Relaxed point defects in In2WO6 (P212121)

Each is one defect in a periodic cell, named by the atoms that it adds and removes. Nearby atoms may have rearranged, and its site needn't be the most stable one. Unless it was free, the lattice is the bulk crystal's, which may come from another functional.

Mn in place of one In atom (In31MnO96W16, charge +3, atomic moments summing to 1.1 μB), loosely relaxed in r2SCAN:
144
Lattice="9.6609 0 0 4.8304 -8.9219 0 0 0 -20.5362" pbc="T T T"
O 5.766 -7.514 -20.356
O 11.033 -4.761 -20.327
O 10.826 -7.646 -20.211
O 6.122 -4.629 -20.224
O 1.128 -1.421 -20.109
O 5.957 -1.427 -20.069
W 9.667 -0.096 -19.356
W 4.895 -0.031 -19.285
In 7.176 -6.43 -19.161
In 12.13 -6.353 -19.204
In 9.784 -3.395 -19.163
In 4.863 -3.287 -19.161
O 3.839 -1.468 -18.632
O 8.684 -1.495 -18.635
O 13.474 -7.71 -18.36
O 8.689 -7.621 -18.356
O 3.536 -4.692 -18.3
O 8.345 -4.689 -18.293
O 6.061 -8.661 -17.927
O 10.791 -8.758 -17.728
O 6.245 -3.067 -17.555
O 11.087 -3.067 -17.576
O 6.158 -5.834 -17.42
O 11.019 -5.823 -17.443
In 2.458 -1.263 -17.031
In 7.3 -1.28 -16.991
W 2.496 -4.457 -16.651
W 7.323 -4.436 -16.673
In 4.858 -7.264 -16.432
In 9.7 -7.238 -16.417
O 3.571 -2.977 -16.124
O 8.411 -2.974 -16.108
O 8.338 -8.807 -15.74
O 13.184 -8.815 -15.727
O 3.542 -5.707 -15.729
O 8.368 -5.697 -15.73
O 1.325 -1.206 -15.151
O 6.202 -4.355 -15.127
O 11.028 -4.362 -15.129
O 6.169 -1.22 -15.095
O 6.166 -7.405 -14.761
O 11.008 -7.398 -14.747
In 4.859 -2.782 -14.403
In 9.698 -2.764 -14.392
W 7.239 -8.874 -14.147
W 12.068 -8.875 -14.127
In 7.224 -5.726 -13.779
In 12.054 -5.734 -13.755
O 3.501 -1.377 -13.442
O 8.349 -1.361 -13.415
O 8.314 -7.546 -13.268
O 13.151 -7.545 -13.252
O 3.763 -4.295 -13.124
O 8.589 -4.284 -13.115
O 1.319 -0.183 -12.586
O 6.152 -0.17 -12.564
O 5.882 -3.199 -12.499
O 10.722 -3.204 -12.504
O 5.863 -5.948 -12.181
O 10.683 -5.946 -12.171
In 2.418 -1.868 -11.645
In 7.243 -1.869 -11.645
In 4.82 -7.768 -11.543
In 9.634 -7.756 -11.542
W 4.81 -4.505 -11.523
W 9.631 -4.496 -11.514
O 3.715 -5.869 -10.801
O 8.545 -5.861 -10.788
O 3.731 -3.15 -10.658
O 8.562 -3.135 -10.656
O 3.518 -0.196 -10.544
O 8.353 -0.199 -10.526
O 5.912 -4.255 -9.969
O 10.74 -4.234 -9.967
O 1.337 -1.316 -9.859
O 6.202 -1.349 -9.834
O 6.123 -7.516 -9.75
O 10.955 -7.515 -9.747
In 12.057 -5.599 -9.053
W 7.209 -8.867 -9.032
W 12.039 -8.858 -9.031
In 7.216 -5.614 -9.029
In 4.81 -2.592 -8.908
In 9.616 -2.55 -8.906
O 8.26 -7.406 -8.365
O 13.069 -7.394 -8.34
O 8.502 -4.24 -7.95
O 3.487 -1.236 -8.032
O 8.35 -1.171 -7.955
O 3.699 -4.292 -7.94
O 6.162 -0.158 -7.408
O 1.354 -0.131 -7.382
O 5.871 -5.848 -7.258
O 10.7 -5.798 -7.287
O 5.888 -3.108 -7.091
O 10.699 -3.056 -7.101
In 4.749 -7.674 -6.761
In 9.613 -7.647 -6.793
W 4.798 -4.523 -6.414
W 9.616 -4.498 -6.439
In 2.442 -1.702 -6.193
In 7.231 -1.677 -6.159
O 3.72 -6.009 -5.754
O 8.545 -5.969 -5.816
O 3.704 -3.25 -5.429
O 8.52 -3.215 -5.405
O 3.698 -0.079 -5.424
O 8.506 -0.029 -5.276
O 10.711 -7.652 -4.811
O 5.868 -4.608 -4.764
O 10.667 -4.544 -4.795
O 5.84 -7.654 -4.7
O 5.9 -1.47 -4.473
O 1.113 -1.47 -4.413
In 7.243 -6.134 -4.168
In 12.04 -6.101 -4.143
W 4.818 -0.006 -3.898
W 9.711 -0.097 -3.841
In 4.84 -3.148 -3.56
In 9.553 -3.246 -3.525
O 8.504 -7.546 -3.126
O 3.485 -4.609 -2.877
O 3.751 -1.363 -2.935
O 8.61 -1.374 -2.875
O 13.466 -7.498 -2.827
O 8.16 -4.708 -2.766
O 10.734 -8.702 -2.327
O 5.838 -8.627 -2.174
O 11.042 -5.763 -2.237
O 5.906 -6.017 -1.975
O 11.039 -2.97 -1.975
O 6.213 -3.033 -1.923
Mn 4.816 -7.138 -1.398
In 9.639 -7.053 -1.365
W 2.419 -4.354 -1.34
In 2.433 -1.079 -1.272
In 7.17 -1.059 -1.275
W 7.304 -4.306 -1.088
O 3.641 -6.052 -0.625
O 3.569 -3.228 -0.475
O 13.46 -8.697 -0.4
O 8.198 -5.862 -0.433
O 8.425 -3.084 -0.413
O 8.563 -8.705 -0.269
